Relaxed structures from a DFT study of the Σ73 (981)[-111] symmetric tilt grain boundary in fcc Al

They can include metastable forms and reference structures, such as a clean host or a free molecule. Learned potentials proposed many of the starting structures, and made any amorphous part.

One form of the boundary (Al170), relaxed in r2SCAN:
170
Lattice="6.9189 0 0 -2.3063 13.9337 0 0 0 28.5041" pbc="T T T"
Al 2.287 0.805 0.303
Al -0.063 2.411 0.303
Al 4.483 4.043 0.303
Al 2.084 5.64 0.303
Al 2.529 8.293 0.303
Al 0.13 9.89 0.303
Al 4.676 11.522 0.303
Al 2.326 13.129 0.303
Al 0 0 1.728
Al 4.572 1.619 1.728
Al 2.218 3.226 1.728
Al -0.173 4.808 1.728
Al 4.414 6.455 1.728
Al 0.198 7.479 1.728
Al 4.786 9.125 1.728
Al 2.395 10.708 1.728
Al 0.041 12.314 1.728
Al 2.287 0.805 3.153
Al -0.063 2.411 3.153
Al 4.483 4.043 3.153
Al 2.084 5.64 3.153
Al 2.529 8.293 3.153
Al 0.13 9.89 3.153
Al 4.676 11.522 3.153
Al 2.326 13.129 3.153
Al 0 0 4.579
Al 4.572 1.619 4.579
Al 2.218 3.226 4.579
Al -0.173 4.808 4.579
Al 4.414 6.455 4.579
Al 0.198 7.479 4.579
Al 4.786 9.125 4.579
Al 2.395 10.708 4.579
Al 0.041 12.314 4.579
Al 2.287 0.805 6.004
Al -0.063 2.411 6.004
Al 4.483 4.043 6.004
Al 2.084 5.64 6.004
Al 2.529 8.293 6.004
Al 0.13 9.89 6.004
Al 4.676 11.522 6.004
Al 2.326 13.129 6.004
Al 0 0 7.429
Al 4.572 1.619 7.429
Al 2.218 3.226 7.429
Al -0.173 4.808 7.429
Al 4.414 6.455 7.429
Al 0.198 7.479 7.429
Al 4.786 9.125 7.429
Al 2.395 10.708 7.429
Al 0.041 12.314 7.429
Al 2.287 0.805 8.854
Al -0.063 2.411 8.854
Al 4.483 4.043 8.854
Al 2.084 5.64 8.854
Al 2.529 8.293 8.854
Al 0.13 9.89 8.854
Al 4.676 11.522 8.854
Al 2.326 13.129 8.854
Al 0 0 10.279
Al 4.572 1.619 10.279
Al 2.218 3.226 10.279
Al -0.173 4.808 10.279
Al 4.414 6.455 10.279
Al 0.198 7.479 10.279
Al 4.786 9.125 10.279
Al 2.395 10.708 10.279
Al 0.041 12.314 10.279
Al 2.287 0.805 11.705
Al -0.063 2.411 11.705
Al 4.483 4.043 11.705
Al 2.084 5.64 11.705
Al 2.529 8.293 11.705
Al 0.13 9.89 11.705
Al 4.676 11.522 11.705
Al 2.326 13.129 11.705
Al 0 0 13.13
Al 4.572 1.619 13.13
Al 2.218 3.226 13.13
Al -0.173 4.808 13.13
Al 4.414 6.455 13.13
Al 0.198 7.479 13.13
Al 4.786 9.125 13.13
Al 2.395 10.708 13.13
Al 0.041 12.314 13.13
Al 2.287 0.805 14.555
Al -0.063 2.411 14.555
Al 4.483 4.043 14.555
Al 2.084 5.64 14.555
Al 2.529 8.293 14.555
Al 0.13 9.89 14.555
Al 4.676 11.522 14.555
Al 2.326 13.129 14.555
Al 0 0 15.98
Al 4.572 1.619 15.98
Al 2.218 3.226 15.98
Al -0.173 4.808 15.98
Al 4.414 6.455 15.98
Al 0.198 7.479 15.98
Al 4.786 9.125 15.98
Al 2.395 10.708 15.98
Al 0.041 12.314 15.98
Al 2.287 0.805 17.405
Al -0.063 2.411 17.405
Al 4.483 4.043 17.405
Al 2.084 5.64 17.405
Al 2.529 8.293 17.405
Al 0.13 9.89 17.405
Al 4.676 11.522 17.405
Al 2.326 13.129 17.405
Al 0 0 18.831
Al 4.572 1.619 18.831
Al 2.218 3.226 18.831
Al -0.173 4.808 18.831
Al 4.414 6.455 18.831
Al 0.198 7.479 18.831
Al 4.786 9.125 18.831
Al 2.395 10.708 18.831
Al 0.041 12.314 18.831
Al 2.287 0.805 20.256
Al -0.063 2.411 20.256
Al 4.483 4.043 20.256
Al 2.084 5.64 20.256
Al 2.529 8.293 20.256
Al 0.13 9.89 20.256
Al 4.676 11.522 20.256
Al 2.326 13.129 20.256
Al 0 0 21.681
Al 4.572 1.619 21.681
Al 2.218 3.226 21.681
Al -0.173 4.808 21.681
Al 4.414 6.455 21.681
Al 0.198 7.479 21.681
Al 4.786 9.125 21.681
Al 2.395 10.708 21.681
Al 0.041 12.314 21.681
Al 2.287 0.805 23.106
Al -0.063 2.411 23.106
Al 4.483 4.043 23.106
Al 2.084 5.64 23.106
Al 2.529 8.293 23.106
Al 0.13 9.89 23.106
Al 4.676 11.522 23.106
Al 2.326 13.129 23.106
Al 0 0 24.531
Al 4.572 1.619 24.531
Al 2.218 3.226 24.531
Al -0.173 4.808 24.531
Al 4.414 6.455 24.531
Al 0.198 7.479 24.531
Al 4.786 9.125 24.531
Al 2.395 10.708 24.531
Al 0.041 12.314 24.531
Al 2.287 0.805 25.957
Al -0.063 2.411 25.957
Al 4.483 4.043 25.957
Al 2.084 5.64 25.957
Al 2.529 8.293 25.957
Al 0.13 9.89 25.957
Al 4.676 11.522 25.957
Al 2.326 13.129 25.957
Al 0 0 27.382
Al 4.572 1.619 27.382
Al 2.218 3.226 27.382
Al -0.173 4.808 27.382
Al 4.414 6.455 27.382
Al 0.198 7.479 27.382
Al 4.786 9.125 27.382
Al 2.395 10.708 27.382
Al 0.041 12.314 27.382

One form of the boundary (Al172), relaxed in r2SCAN:
172
Lattice="6.9189 0 0 -2.3063 13.9337 0 0 0 28.917" pbc="T T T"
Al 4.644 9.094 0.259
Al 2.328 10.71 0.393
Al 0.013 12.329 0.501
Al 0 0 0.598
Al 4.599 1.604 0.695
Al 2.285 3.223 0.802
Al -0.032 4.84 0.937
Al 4.592 6.486 1.207
Al 2.349 8.155 1.579
Al 0.029 9.778 1.739
Al 4.631 11.38 1.883
Al 2.314 12.983 1.989
Al 2.3 0.657 2.077
Al -0.017 2.268 2.164
Al 4.586 3.892 2.276
Al 2.265 5.528 2.409
Al 0.006 7.187 2.658
Al 4.663 8.845 3.11
Al 2.337 10.442 3.262
Al 0.015 12.05 3.384
Al 4.612 13.648 3.475
Al 4.599 1.323 3.551
Al 2.283 2.947 3.624
Al -0.038 4.57 3.708
Al 4.562 6.221 3.877
Al 2.4 7.937 4.493
Al 0.062 9.544 4.643
Al 4.634 11.125 4.798
Al 2.313 12.718 4.895
Al 2.302 0.403 4.951
Al -0.018 2.018 4.999
Al 4.581 3.646 5.057
Al 2.242 5.279 5.131
Al -0.052 6.908 5.262
Al 4.763 8.684 6.144
Al 2.354 10.204 6.243
Al 0.015 11.827 6.329
Al 4.606 1.13 6.404
Al 2.281 2.757 6.428
Al 4.617 13.44 6.378
Al -0.05 4.381 6.455
Al 4.496 6.033 6.516
Al 2.309 0.291 7.827
Al -0.015 1.917 7.827
Al 4.577 3.544 7.827
Al 2.225 5.182 7.827
Al -0.071 6.803 7.827
Al 2.585 7.887 7.827
Al 0.111 9.464 7.827
Al 4.628 10.966 7.827
Al 2.315 12.584 7.827
Al 4.496 6.033 9.138
Al 4.606 1.13 9.25
Al 2.281 2.757 9.226
Al -0.05 4.381 9.199
Al 0.015 11.827 9.325
Al 4.617 13.44 9.276
Al 2.354 10.204 9.411
Al 4.763 8.684 9.51
Al -0.052 6.908 10.392
Al 2.242 5.279 10.523
Al 4.581 3.646 10.597
Al 2.302 0.403 10.703
Al -0.018 2.018 10.655
Al 2.313 12.718 10.759
Al 4.634 11.125 10.856
Al 0.062 9.544 11.011
Al 2.4 7.937 11.161
Al 4.562 6.221 11.777
Al -0.038 4.57 11.946
Al 2.283 2.947 12.03
Al 4.599 1.323 12.104
Al 4.612 13.648 12.179
Al 0.015 12.05 12.27
Al 2.337 10.442 12.392
Al 4.663 8.845 12.544
Al 0.006 7.187 12.996
Al 2.265 5.528 13.245
Al 4.586 3.892 13.378
Al -0.017 2.268 13.49
Al 2.3 0.657 13.577
Al 2.314 12.983 13.665
Al 4.631 11.38 13.771
Al 0.029 9.778 13.915
Al 2.349 8.155 14.075
Al 4.592 6.486 14.447
Al -0.032 4.84 14.717
Al 2.285 3.223 14.852
Al 4.599 1.604 14.959
Al 0 0 15.056
Al 0.013 12.329 15.153
Al 2.328 10.71 15.261
Al 4.644 9.094 15.395
Al 0.021 7.448 15.666
Al 2.264 5.778 16.038
Al 4.584 4.156 16.198
Al -0.018 2.554 16.342
Al 2.299 0.95 16.448
Al 2.313 13.276 16.535
Al 4.63 11.666 16.623
Al 0.027 10.042 16.735
Al 2.348 8.405 16.868
Al 4.607 6.746 17.117
Al -0.05 5.088 17.569
Al 2.275 3.492 17.72
Al 4.598 1.884 17.843
Al 0.001 0.285 17.934
Al 0.013 12.611 18.009
Al 2.33 10.986 18.082
Al 4.651 9.364 18.166
Al 0.05 7.712 18.336
Al 2.212 5.997 18.952
Al 4.55 4.389 19.101
Al -0.021 2.809 19.257
Al 2.3 1.215 19.353
Al 2.31 13.53 19.41
Al 0.031 10.288 19.515
Al 4.631 11.916 19.458
Al 2.371 8.655 19.59
Al 4.664 7.026 19.72
Al -0.15 5.25 20.602
Al 2.259 3.729 20.701
Al -0.004 0.494 20.837
Al 4.598 2.107 20.788
Al 4.663 9.553 20.914
Al 2.332 11.177 20.887
Al 0.006 12.804 20.863
Al 0.117 7.901 20.974
Al 2.297 1.35 22.286
Al -0.015 2.968 22.286
Al 4.501 4.47 22.286
Al 2.027 6.047 22.286
Al 4.683 7.13 22.286
Al 2.388 8.751 22.286
Al 0.035 10.389 22.286
Al 4.627 12.016 22.286
Al 2.303 13.643 22.286
Al 0.117 7.901 23.597
Al -0.004 0.494 23.734
Al 4.663 9.553 23.657
Al 2.332 11.177 23.684
Al 0.006 12.804 23.708
Al 4.598 2.107 23.783
Al 2.259 3.729 23.87
Al -0.15 5.25 23.969
Al 4.664 7.026 24.851
Al 2.371 8.655 24.981
Al 0.031 10.288 25.056
Al 4.631 11.916 25.113
Al 2.3 1.215 25.218
Al 2.31 13.53 25.161
Al -0.021 2.809 25.314
Al 4.55 4.389 25.47
Al 2.212 5.997 25.619
Al 0.05 7.712 26.235
Al 4.651 9.364 26.405
Al 2.33 10.986 26.489
Al 0.001 0.285 26.637
Al 0.013 12.611 26.562
Al 4.598 1.884 26.728
Al 2.275 3.492 26.851
Al -0.05 5.088 27.002
Al 4.607 6.746 27.454
Al 2.348 8.405 27.703
Al 0.027 10.042 27.836
Al 4.63 11.666 27.948
Al 2.313 13.276 28.036
Al 2.299 0.95 28.123
Al -0.018 2.554 28.229
Al 4.584 4.156 28.373
Al 2.264 5.778 28.533
Al 0.021 7.448 28.905

One form of the boundary (Al172), relaxed in r2SCAN:
172
Lattice="6.9189 0 0 -2.3063 13.9337 0 0 0 28.917" pbc="T T T"
Al -1.059 7.937 0.174
Al 3.522 9.544 0.323
Al 1.174 11.125 0.478
Al 5.762 0.403 0.631
Al -1.146 12.718 0.575
Al 3.442 2.018 0.679
Al 1.122 3.646 0.737
Al 5.701 5.279 0.811
Al 3.408 6.908 0.942
Al 1.304 8.684 1.824
Al -1.105 10.204 1.923
Al 3.474 11.827 2.009
Al 1.147 1.13 2.084
Al 5.74 2.757 2.109
Al 3.409 4.381 2.136
Al 1.157 13.44 2.059
Al 1.036 6.033 2.196
Al 5.769 0.291 3.507
Al 3.445 1.917 3.507
Al 1.118 3.544 3.507
Al 5.685 5.182 3.507
Al 3.389 6.803 3.507
Al -0.874 7.887 3.507
Al 3.571 9.464 3.507
Al 1.168 10.966 3.507
Al -1.144 12.584 3.507
Al 1.036 6.033 4.819
Al 1.147 1.13 4.93
Al 5.74 2.757 4.906
Al 3.409 4.381 4.879
Al 3.474 11.827 5.005
Al 1.157 13.44 4.956
Al -1.105 10.204 5.092
Al 1.304 8.684 5.191
Al 3.408 6.908 6.073
Al 5.701 5.279 6.203
Al 3.442 2.018 6.335
Al 1.122 3.646 6.277
Al 5.762 0.403 6.383
Al -1.146 12.718 6.439
Al 1.174 11.125 6.536
Al 3.522 9.544 6.692
Al -1.059 7.937 6.841
Al 1.103 6.221 7.457
Al 3.421 4.57 7.626
Al 5.743 2.947 7.711
Al 1.14 1.323 7.784
Al 3.475 12.05 7.95
Al 1.153 13.648 7.859
Al -1.122 10.442 8.072
Al 1.203 8.845 8.224
Al 3.465 7.187 8.676
Al 5.725 5.528 8.925
Al 1.126 3.892 9.058
Al 3.442 2.268 9.17
Al 5.759 0.657 9.257
Al -1.146 12.983 9.345
Al 1.171 11.379 9.451
Al 3.488 9.778 9.595
Al -1.111 8.155 9.755
Al 1.132 6.486 10.127
Al 3.428 4.84 10.398
Al 5.744 3.223 10.532
Al 1.14 1.604 10.639
Al 3.459 0 10.737
Al 3.473 12.329 10.834
Al -1.131 10.71 10.941
Al 1.185 9.094 11.075
Al 3.48 7.448 11.346
Al 5.723 5.779 11.718
Al 1.124 4.156 11.878
Al 3.442 2.554 12.022
Al 5.758 0.95 12.128
Al -1.147 13.276 12.216
Al 1.17 11.666 12.303
Al 3.486 10.042 12.415
Al -1.112 8.405 12.548
Al 1.148 6.746 12.797
Al 3.409 5.088 13.249
Al 5.735 3.492 13.401
Al 1.138 1.884 13.523
Al 3.46 0.285 13.614
Al 3.473 12.611 13.689
Al 1.191 9.364 13.847
Al -1.13 10.986 13.762
Al 3.51 7.712 14.016
Al 5.672 5.997 14.632
Al 1.091 4.389 14.781
Al 3.438 2.809 14.937
Al 5.759 1.215 15.034
Al 1.171 11.916 15.138
Al -1.149 13.53 15.09
Al 3.491 10.288 15.196
Al -1.089 8.655 15.27
Al 1.205 7.026 15.401
Al 3.309 5.25 16.282
Al 5.718 3.729 16.381
Al 3.455 0.494 16.517
Al 1.138 2.107 16.468
Al 3.466 12.804 16.543
Al 1.203 9.553 16.594
Al -1.128 11.177 16.567
Al 3.576 7.901 16.654
Al 5.757 1.35 17.966
Al 3.444 2.968 17.966
Al 1.042 4.47 17.966
Al 5.487 6.047 17.966
Al 1.224 7.131 17.966
Al -1.072 8.751 17.966
Al 3.495 10.389 17.966
Al 1.168 12.017 17.966
Al -1.156 13.643 17.966
Al 3.576 7.901 19.277
Al 1.203 9.553 19.337
Al 3.455 0.494 19.414
Al -1.128 11.177 19.364
Al 3.466 12.804 19.389
Al 1.138 2.107 19.464
Al 5.718 3.729 19.55
Al 3.309 5.25 19.649
Al 1.205 7.026 20.531
Al -1.089 8.655 20.662
Al 3.491 10.288 20.736
Al 1.171 11.916 20.794
Al -1.149 13.53 20.842
Al 5.759 1.215 20.898
Al 3.438 2.809 20.995
Al 1.091 4.389 21.15
Al 5.672 5.997 21.299
Al 3.51 7.712 21.915
Al 1.191 9.364 22.085
Al -1.13 10.986 22.169
Al 3.473 12.611 22.242
Al 3.46 0.285 22.317
Al 1.138 1.884 22.408
Al 5.735 3.492 22.531
Al 3.409 5.088 22.682
Al 1.148 6.746 23.134
Al -1.112 8.405 23.383
Al 3.486 10.042 23.516
Al 1.17 11.666 23.629
Al -1.147 13.276 23.716
Al 5.758 0.95 23.804
Al 3.442 2.554 23.91
Al 1.124 4.156 24.054
Al 5.723 5.779 24.213
Al 3.48 7.448 24.586
Al 1.185 9.094 24.856
Al -1.131 10.71 24.991
Al 3.473 12.329 25.098
Al 3.459 0 25.195
Al 1.14 1.604 25.292
Al 5.744 3.223 25.4
Al 3.428 4.84 25.534
Al 1.132 6.486 25.804
Al -1.111 8.155 26.177
Al 3.488 9.778 26.336
Al 1.171 11.379 26.48
Al -1.146 12.983 26.586
Al 5.759 0.657 26.674
Al 3.442 2.268 26.761
Al 1.126 3.892 26.874
Al 5.725 5.528 27.007
Al 3.465 7.187 27.256
Al 1.203 8.845 27.708
Al -1.122 10.442 27.859
Al 3.475 12.05 27.982
Al 1.14 1.323 28.148
Al 1.153 13.648 28.073
Al 5.743 2.947 28.221
Al 3.421 4.57 28.305
Al 1.103 6.221 28.475

One form of the boundary (Al168), relaxed in r2SCAN:
168
Lattice="6.9189 0 0 -2.3063 13.9337 0 0 0 28.3456" pbc="T T T"
Al 1.158 11.339 0.042
Al -1.156 12.965 0.136
Al 5.76 0.657 0.209
Al 3.444 2.296 0.298
Al 1.129 3.934 0.421
Al 5.767 5.559 0.597
Al 3.484 7.198 1.027
Al 1.17 8.794 1.25
Al -1.148 10.403 1.414
Al 3.454 12.006 1.518
Al 1.144 13.63 1.59
Al 1.138 1.336 1.654
Al 5.738 2.956 1.722
Al 3.424 4.607 1.864
Al 1.22 6.285 2.385
Al -1.107 7.9 2.622
Al 3.468 9.475 2.803
Al 1.149 11.065 2.926
Al 5.754 0.387 3.028
Al -1.161 12.697 2.986
Al 3.437 2.023 3.076
Al 1.101 3.663 3.152
Al 5.721 5.281 3.256
Al 3.583 7.031 4.078
Al 1.183 8.538 4.233
Al -1.155 10.167 4.352
Al 3.455 11.785 4.409
Al 1.147 13.422 4.431
Al 1.134 1.128 4.452
Al 5.727 2.751 4.473
Al 3.364 4.397 4.532
Al 5.755 0.279 5.85
Al 3.434 1.908 5.85
Al 1.088 3.551 5.85
Al 5.724 5.158 5.85
Al 1.474 6.255 5.85
Al -1.057 7.807 5.85
Al 3.456 9.278 5.85
Al 1.153 10.916 5.85
Al -1.154 12.577 5.85
Al 1.134 1.128 7.248
Al 5.727 2.751 7.226
Al 3.364 4.397 7.168
Al -1.155 10.167 7.347
Al 3.455 11.785 7.291
Al 1.147 13.422 7.269
Al 1.183 8.538 7.466
Al 3.583 7.031 7.621
Al 5.721 5.281 8.444
Al 1.101 3.663 8.547
Al 3.437 2.023 8.623
Al 5.754 0.387 8.672
Al -1.161 12.697 8.714
Al 1.149 11.065 8.774
Al 3.468 9.475 8.896
Al -1.107 7.9 9.077
Al 1.22 6.285 9.314
Al 3.424 4.607 9.836
Al 1.138 1.336 10.046
Al 5.738 2.956 9.977
Al 1.144 13.63 10.109
Al 3.454 12.006 10.181
Al -1.148 10.403 10.285
Al 1.17 8.794 10.449
Al 3.484 7.198 10.672
Al 5.767 5.559 11.103
Al 1.129 3.934 11.278
Al 3.444 2.296 11.401
Al 5.76 0.657 11.491
Al -1.156 12.965 11.564
Al 1.158 11.339 11.657
Al 3.471 9.724 11.794
Al -1.148 8.125 11.985
Al 1.17 6.507 12.264
Al 3.45 4.884 12.58
Al 5.752 3.251 12.747
Al 1.147 1.637 12.85
Al 3.459 0 12.936
Al 3.465 12.297 13.022
Al -1.14 10.682 13.125
Al 1.162 9.05 13.292
Al 3.442 7.426 13.608
Al 5.761 5.809 13.887
Al 1.142 4.21 14.078
Al 3.455 2.595 14.215
Al 5.769 0.968 14.309
Al -1.147 13.277 14.382
Al 1.169 11.637 14.471
Al 3.483 10 14.594
Al -1.155 8.375 14.769
Al 1.128 6.736 15.2
Al 3.443 5.14 15.423
Al 5.761 3.531 15.587
Al 1.158 1.928 15.691
Al 3.468 0.303 15.763
Al 3.474 12.598 15.826
Al -1.125 10.978 15.895
Al 1.189 9.326 16.037
Al 3.392 7.648 16.558
Al 5.72 6.034 16.795
Al 1.144 4.459 16.976
Al 3.463 2.868 17.099
Al 5.774 1.237 17.158
Al 1.176 11.91 17.249
Al -1.141 13.547 17.201
Al 3.512 10.271 17.325
Al -1.109 8.653 17.429
Al 1.03 6.903 18.251
Al 3.43 5.396 18.406
Al 5.767 3.767 18.525
Al 3.465 0.511 18.604
Al 1.158 2.149 18.582
Al -1.114 11.183 18.646
Al 3.479 12.806 18.624
Al 1.249 9.536 18.704
Al 5.767 1.357 20.022
Al 3.46 3.018 20.022
Al 1.157 4.656 20.022
Al 5.67 6.127 20.022
Al 3.138 7.678 20.022
Al -1.111 8.776 20.022
Al 3.524 10.382 20.022
Al 1.178 12.025 20.022
Al -1.142 13.655 20.022
Al 1.249 9.536 21.34
Al 3.465 0.511 21.441
Al -1.114 11.183 21.399
Al 3.479 12.806 21.421
Al 1.158 2.149 21.463
Al 5.767 3.767 21.52
Al 3.43 5.396 21.639
Al 1.03 6.903 21.794
Al -1.109 8.653 22.616
Al 3.512 10.271 22.72
Al 1.176 11.91 22.796
Al -1.141 13.547 22.844
Al 5.774 1.237 22.887
Al 3.463 2.868 22.946
Al 1.144 4.459 23.069
Al 5.72 6.034 23.25
Al 3.392 7.648 23.487
Al 1.189 9.326 24.008
Al -1.125 10.978 24.15
Al 3.474 12.598 24.218
Al 3.468 0.303 24.282
Al 1.158 1.928 24.354
Al 5.761 3.531 24.458
Al 3.443 5.14 24.622
Al 1.128 6.736 24.845
Al -1.155 8.375 25.276
Al 3.483 10 25.451
Al 1.169 11.637 25.574
Al 5.769 0.968 25.736
Al -1.147 13.277 25.663
Al 3.455 2.595 25.83
Al 1.142 4.21 25.967
Al 5.761 5.809 26.158
Al 3.442 7.426 26.437
Al 1.162 9.05 26.753
Al -1.14 10.682 26.92
Al 3.465 12.297 27.023
Al 3.459 0 27.109
Al 1.147 1.637 27.195
Al 5.752 3.251 27.298
Al 3.45 4.884 27.465
Al 1.17 6.507 27.781
Al -1.148 8.125 28.06
Al 3.471 9.724 28.251

One form of the boundary (Al168), relaxed in r2SCAN:
168
Lattice="6.9189 0 0 -2.3063 13.9337 0 0 0 28.3456" pbc="T T T"
Al 4.622 9.05 0.241
Al 2.32 10.682 0.408
Al 0.006 12.297 0.511
Al 0 0 0.597
Al 4.607 1.637 0.684
Al 2.293 3.251 0.786
Al -0.009 4.884 0.953
Al 4.63 6.507 1.269
Al 2.311 8.125 1.548
Al 0.011 9.724 1.739
Al 4.617 11.339 1.876
Al 2.3 0.657 2.043
Al 2.303 12.965 1.97
Al -0.016 2.296 2.132
Al 4.589 3.933 2.255
Al 2.308 5.559 2.431
Al 0.025 7.198 2.861
Al 4.629 8.794 3.084
Al 2.311 10.403 3.248
Al -0.005 12.006 3.352
Al 4.604 13.63 3.424
Al 4.598 1.336 3.488
Al 2.278 2.956 3.556
Al -0.036 4.607 3.698
Al 4.68 6.285 4.219
Al 2.352 7.9 4.456
Al 0.009 9.475 4.637
Al 4.609 11.065 4.76
Al 2.299 12.697 4.82
Al 2.294 0.387 4.862
Al -0.023 2.023 4.91
Al 4.56 3.663 4.986
Al 2.262 5.281 5.09
Al 0.123 7.031 5.912
Al 4.642 8.538 6.067
Al 2.305 10.167 6.186
Al -0.004 11.785 6.243
Al 4.593 1.128 6.286
Al 2.268 2.751 6.307
Al 4.607 13.422 6.265
Al -0.096 4.397 6.366
Al 2.296 0.279 7.684
Al -0.025 1.908 7.684
Al 4.548 3.551 7.684
Al 2.264 5.157 7.684
Al 4.934 6.255 7.684
Al 2.402 7.807 7.684
Al -0.003 9.278 7.684
Al 4.612 10.916 7.684
Al 2.306 12.577 7.684
Al -0.096 4.397 9.002
Al 4.593 1.128 9.082
Al 2.268 2.751 9.06
Al -0.004 11.785 9.125
Al 4.607 13.422 9.103
Al 2.305 10.167 9.181
Al 4.642 8.538 9.3
Al 0.123 7.031 9.455
Al 2.262 5.281 10.277
Al 4.56 3.663 10.381
Al 2.294 0.387 10.505
Al -0.023 2.023 10.457
Al 2.299 12.697 10.548
Al 4.609 11.065 10.608
Al 0.009 9.475 10.73
Al 2.352 7.9 10.911
Al 4.68 6.285 11.148
Al -0.036 4.607 11.669
Al 2.278 2.956 11.811
Al 4.598 1.336 11.88
Al 4.604 13.63 11.943
Al -0.005 12.006 12.015
Al 2.311 10.403 12.119
Al 4.629 8.794 12.283
Al 0.025 7.198 12.506
Al 2.308 5.559 12.937
Al 4.589 3.933 13.112
Al -0.016 2.296 13.235
Al 2.3 0.657 13.325
Al 2.303 12.965 13.398
Al 4.617 11.339 13.491
Al 0.011 9.724 13.628
Al 2.311 8.125 13.819
Al 4.63 6.507 14.098
Al -0.009 4.884 14.414
Al 2.293 3.251 14.581
Al 4.607 1.637 14.684
Al 0 0 14.77
Al 0.006 12.297 14.856
Al 2.32 10.682 14.959
Al 4.622 9.05 15.126
Al -0.017 7.426 15.442
Al 2.302 5.809 15.721
Al 4.601 4.21 15.912
Al -0.005 2.595 16.049
Al 2.309 0.968 16.143
Al 2.312 13.277 16.216
Al 4.628 11.637 16.305
Al 0.024 10 16.428
Al 2.305 8.375 16.603
Al 4.588 6.736 17.034
Al -0.017 5.14 17.257
Al 2.302 3.531 17.421
Al 4.618 1.928 17.525
Al 0.009 0.303 17.597
Al 2.334 10.978 17.729
Al 0.015 12.598 17.66
Al 4.649 9.326 17.871
Al -0.067 7.648 18.392
Al 2.261 6.034 18.629
Al 4.604 4.458 18.81
Al 0.004 2.868 18.933
Al 2.314 1.237 18.992
Al 2.318 13.547 19.035
Al 4.636 11.91 19.083
Al 0.053 10.271 19.159
Al 2.351 8.653 19.263
Al 4.49 6.903 20.085
Al -0.029 5.396 20.24
Al 0.006 0.511 20.438
Al 4.617 2.149 20.416
Al 2.308 3.767 20.359
Al 4.708 9.536 20.539
Al 2.345 11.183 20.48
Al 0.019 12.806 20.458
Al 2.307 1.357 21.856
Al 0 3.018 21.856
Al 4.616 4.656 21.856
Al 2.21 6.127 21.856
Al -0.321 7.678 21.856
Al 2.348 8.776 21.856
Al 0.065 10.382 21.856
Al 4.638 12.025 21.856
Al 2.317 13.655 21.856
Al 4.708 9.536 23.174
Al 2.345 11.183 23.233
Al 0.006 0.511 23.275
Al 4.617 2.149 23.297
Al 0.019 12.806 23.255
Al 2.308 3.767 23.354
Al -0.029 5.396 23.473
Al 4.49 6.903 23.628
Al 2.351 8.653 24.45
Al 0.053 10.271 24.554
Al 4.636 11.91 24.63
Al 2.314 1.237 24.721
Al 2.318 13.547 24.678
Al 0.004 2.868 24.78
Al 4.604 4.458 24.903
Al 2.261 6.034 25.084
Al -0.067 7.648 25.321
Al 4.649 9.326 25.842
Al 2.334 10.978 25.984
Al 0.009 0.303 26.116
Al 0.015 12.598 26.052
Al 4.618 1.928 26.188
Al 2.302 3.531 26.292
Al -0.017 5.14 26.456
Al 4.588 6.736 26.679
Al 2.305 8.375 27.11
Al 0.024 10 27.285
Al 4.628 11.637 27.408
Al 2.312 13.277 27.497
Al 2.309 0.968 27.57
Al -0.005 2.595 27.664
Al 4.601 4.21 27.801
Al 2.302 5.809 27.992
Al -0.017 7.426 28.271
